Relaxed crystal structures

CeTa2O6 (P4/mmm), relaxed in r2SCAN:
{"group": "P4/mmm", "cell": {"a": 3.956, "c": 7.948}, "sites": [["Ce", "1a", 0, 0, 0], ["Ta", "2h", 0.5, 0.5, 0.2598], ["O", "1c", 0.5, 0.5, 0], ["O", "1d", 0.5, 0.5, 0.5], ["O", "4i", 0, 0.5, 0.2254]]}
